Relaxed crystal structures

Tl4SnS4 (P21/c), relaxed in HSE06:
{"group": "P2_1/c", "cell": {"a": 8.523, "b": 8.451, "c": 15.98, "beta": 105.16}, "sites": [["Tl", "4e", 0.0274, 0.0008, 0.1345], ["Tl", "4e", 0.1796, 0.1015, 0.6212], ["Tl", "4e", 0.3993, 0.6802, 0.6111], ["Tl", "4e", 0.3997, 0.717, 0.3613], ["Sn", "4e", 0.2136, 0.1151, 0.378], ["S", "4e", 0.0542, 0.6695, 0.2128], ["S", "4e", 0.189, 0.6122, 0.9645], ["S", "4e", 0.3068, 0.1533, 0.9618], ["S", "4e", 0.3984, 0.0548, 0.2926]]}

Rb4SnS4 (P-43n), relaxed in HSE06:
{"group": "P-43n", "cell": {"a": 13.579}, "sites": [["Rb", "8e", 0.1537, 0.1537, 0.1537], ["Rb", "24i", 0.0844, 0.3478, 0.8636], ["Sn", "2a", 0, 0, 0], ["Sn", "6c", 0.25, 0.5, 0], ["S", "8e", 0.3983, 0.3983, 0.3983], ["S", "24i", 0.0977, 0.3463, 0.6111]]}

Tl4SiS4 (Cc), relaxed in HSE06:
{"group": "Cc", "cell": {"a": 12.842, "b": 11.722, "c": 7.881, "beta": 114.35}, "sites": [["Tl", "4a", 0, 0.0141, 0], ["Tl", "4a", 0.1011, 0.2705, 0.4533], ["Tl", "4a", 0.1722, 0.3641, 0.9996], ["Tl", "4a", 0.3226, 0.1057, 0.94], ["Si", "4a", 0.3888, 0.2063, 0.4516], ["S", "4a", 0.2272, 0.1397, 0.2687], ["S", "4a", 0.3664, 0.3358, 0.6217], ["S", "4a", 0.4688, 0.275, 0.285], ["S", "4a", 0.4925, 0.073, 0.6245]]}

Ga4GeS4 (Pa-3), relaxed in HSE06:
{"group": "Pa-3", "cell": {"a": 11.556}, "sites": [["Ga", "8c", 0.2217, 0.2217, 0.2217], ["Ga", "24d", 0.0389, 0.5668, 0.7228], ["Ge", "8c", 0.0994, 0.0994, 0.0994], ["S", "8c", 0.4177, 0.4177, 0.4177], ["S", "24d", 0.085, 0.748, 0.1613]]}

Tl4SiS4 (P21/c), relaxed in HSE06:
{"group": "P2_1/c", "cell": {"a": 8.466, "b": 8.409, "c": 15.714, "beta": 106.49}, "sites": [["Tl", "4e", 0.0299, -0.0125, 0.1359], ["Tl", "4e", 0.1719, 0.1093, 0.6219], ["Tl", "4e", 0.4139, 0.6965, 0.6124], ["Tl", "4e", 0.3911, 0.7237, 0.3623], ["Si", "4e", 0.2105, 0.1088, 0.3785], ["S", "4e", 0.9692, 0.1605, 0.2951], ["S", "4e", 0.1925, 0.9061, 0.458], ["S", "4e", 0.3029, 0.3103, 0.458], ["S", "4e", 0.3666, 0.0519, 0.2975]]}
